Relaxed surfaces of Ag2HgGeTe4 (I-4)

Miller indices refer to the conventional cell with roughly a = 6.5 Å, c = 12.8 Å. A slab's termination, or an adsorbate's site, needn't be the most stable one. Unless it was free, the lattice is the bulk crystal's, which may come from another functional.

A (101) slab with H added as an adsorbate (Ag4Ge2HHg2Te8), relaxed in r2SCAN with the first 11 atoms held:
17
Lattice="6.4216 0 0 -3.2108 7.0469 0 0 0 25.0421" pbc="T T F"
Te 5.452 2.026 6.492
Ag 3.303 0.617 7.064
Ag 3.579 3.525 7.709
Te -1.839 6.195 8.094
Ge 0.018 1.299 8.81
Te 1.556 3.343 9.456
Hg 0 5.584 10.237
Te 4.927 0.705 10.876
Ag 3.211 2.792 11.666
Te -1.556 4.907 12.512
Ag 0 0 13.095
Te 1.537 2.222 13.803
Ge 0.17 4.423 14.569
Hg 3.687 1.598 15.338
Te 1.891 6.307 15.452
H 4.01 4.777 16.481
Te -1.316 3.556 16.815

A (101) slab with H added as an adsorbate (Ag4Ge2HHg2Te8), relaxed in r2SCAN with the first 11 atoms held:
17
Lattice="6.4216 0 0 -3.2108 7.0469 0 0 0 25.0421" pbc="T T F"
Te -1.363 3.761 5.981
Hg 3.753 1.679 7.202
Te 1.689 6.211 7.257
Ge 0.058 4.328 8.016
Te 1.488 2.227 8.775
Ag 0 0 9.447
Te -1.556 4.907 10.03
Ag 3.211 2.792 10.876
Te 4.927 0.705 11.666
Hg 0 5.584 12.305
Te 1.556 3.343 13.086
Ge -0.182 1.404 13.89
Te -1.749 6.39 14.411
Ag 3.387 3.876 15.042
Ag 3.198 0.995 15.612
Te 4.679 2.628 17.109
H 3.455 2.829 18.224
